Relaxed crystal structures

Sr2Ca3Ga5Si5 (P-6m2), relaxed in r2SCAN+rVV10:
{"group": "P-6m2", "cell": {"a": 4.129, "c": 22.513}, "sites": [["Sr", "2g", 0, 0, 0.2013], ["Ca", "1a", 0, 0, 0], ["Ca", "2g", 0, 0, 0.4037], ["Ga", "1d", "1/3", "2/3", 0.5], ["Ga", "2h", "1/3", "2/3", 0.316], ["Ga", "2i", "2/3", "1/3", 0.0842], ["Si", "1f", "2/3", "1/3", 0.5], ["Si", "2h", "1/3", "2/3", 0.1039], ["Si", "2i", "2/3", "1/3", 0.3003]]}

SrAu2Ga5 (P4mm), relaxed in r2SCAN+rVV10:
{"group": "P4mm", "cell": {"a": 4.373, "c": 8.346}, "sites": [["Sr", "1a", 0, 0, 0], ["Au", "1a", 0, 0, 0.5012], ["Au", "1b", 0.5, 0.5, 0.1526], ["Ga", "1b", 0.5, 0.5, 0.8496], ["Ga", "2c", 0.5, 0, 0.3254], ["Ga", "2c", 0.5, 0, 0.6739]]}

SrPtGa4Si2 (R-3m), relaxed in r2SCAN+rVV10:
{"group": "R-3m", "cell": {"a": 4.108, "c": 33.132}, "sites": [["Sr", "3b", 0, 0, 0.5], ["Pt", "3a", 0, 0, 0], ["Ga", "6c", 0, 0, 0.3052], ["Ga", "6c", 0, 0, 0.0793], ["Si", "6c", 0, 0, 0.2292]]}

SrPtGa6 (P4/mmm), relaxed in r2SCAN+rVV10:
{"group": "P4/mmm", "cell": {"a": 4.355, "c": 8.079}, "sites": [["Sr", "1a", 0, 0, 0], ["Pt", "1b", 0, 0, 0.5], ["Ga", "2h", 0.5, 0.5, 0.1525], ["Ga", "4i", 0, 0.5, 0.3306]]}

Sr2Au3Ga8 (I4/mmm), relaxed in r2SCAN+rVV10:
{"group": "I4/mmm", "cell": {"a": 4.329, "c": 28.133}, "sites": [["Sr", "4e", 0, 0, 0.1508], ["Au", "2a", 0, 0, 0], ["Au", "4e", 0, 0, 0.3944], ["Ga", "4e", 0, 0, 0.3038], ["Ga", "8g", 0, 0.5, 0.0527], ["Ga", "4d", 0, 0.5, 0.25]]}

SrGa6Al2 (P4/mmm), relaxed in r2SCAN+rVV10:
{"group": "P4/mmm", "cell": {"a": 4.239, "c": 9.493}, "sites": [["Sr", "1a", 0, 0, 0], ["Al", "1b", 0, 0, 0.5], ["Al", "1d", 0.5, 0.5, 0.5], ["Ga", "2h", 0.5, 0.5, 0.1351], ["Ga", "4i", 0, 0.5, 0.3023]]}

SrGa2Al6 (P4/mmm), relaxed in r2SCAN+rVV10:
{"group": "P4/mmm", "cell": {"a": 4.154, "c": 9.711}, "sites": [["Sr", "1a", 0, 0, 0], ["Al", "1b", 0, 0, 0.5], ["Al", "1d", 0.5, 0.5, 0.5], ["Ga", "2h", 0.5, 0.5, 0.134], ["Al", "4i", 0, 0.5, 0.3007]]}

BaSrCu4Ga2 (R-3m), relaxed in r2SCAN+rVV10:
{"group": "R-3m", "cell": {"a": 4.238, "c": 32.754}, "sites": [["Sr", "3a", 0, 0, 0], ["Ba", "3b", 0, 0, 0.5], ["Ga", "6c", 0, 0, 0.2529], ["Cu", "6c", 0, 0, 0.091], ["Cu", "6c", 0, 0, 0.4036]]}

SrCaCu4Ga2 (R-3m), relaxed in r2SCAN+rVV10:
{"group": "R-3m", "cell": {"a": 4.205, "c": 30.6}, "sites": [["Sr", "3a", 0, 0, 0], ["Ca", "3b", 0, 0, 0.5], ["Ga", "6c", 0, 0, 0.2466], ["Cu", "6c", 0, 0, 0.0983], ["Cu", "6c", 0, 0, 0.4077]]}

Sr2NiCu3Ga2 (R3m), relaxed in r2SCAN+rVV10:
{"group": "R3m", "cell": {"a": 4.201, "c": 31.518}, "sites": [["Sr", "3a", 0, 0, 0], ["Sr", "3a", 0, 0, 0.5019], ["Ga", "3a", 0, 0, 0.2478], ["Ga", "3a", 0, 0, 0.75], ["Cu", "3a", 0, 0, 0.0949], ["Cu", "3a", 0, 0, 0.4063], ["Cu", "3a", 0, 0, 0.5953], ["Ni", "3a", 0, 0, 0.908]]}
